Relaxed surfaces of InSe2 (P21/c)

Miller indices refer to the conventional cell with roughly a = 11.1 Å, b = 3.9 Å, c = 7.3 Å, beta = 98.1°. A slab's termination, or an adsorbate's site, needn't be the most stable one. Unless it was free, the lattice is the bulk crystal's, which may come from another functional.

A (100) slab (4 In and 8 Se atoms), relaxed in r2SCAN+rVV10:
12
Lattice="3.9017 0 0 0 7.2579 0 0 0 22.3485" pbc="T T F"
Se 0.167 0.343 7.164
Se 1.783 3.972 7.164
In 3.701 2.643 8.45
In 2.152 6.272 8.45
Se 1.75 1.542 10.136
Se 0.201 5.171 10.136
Se 2.152 2.608 12.212
Se 3.701 6.237 12.212
In 0.201 1.508 13.898
In 1.75 5.137 13.898
Se 2.118 0.179 15.184
Se 3.734 3.808 15.184
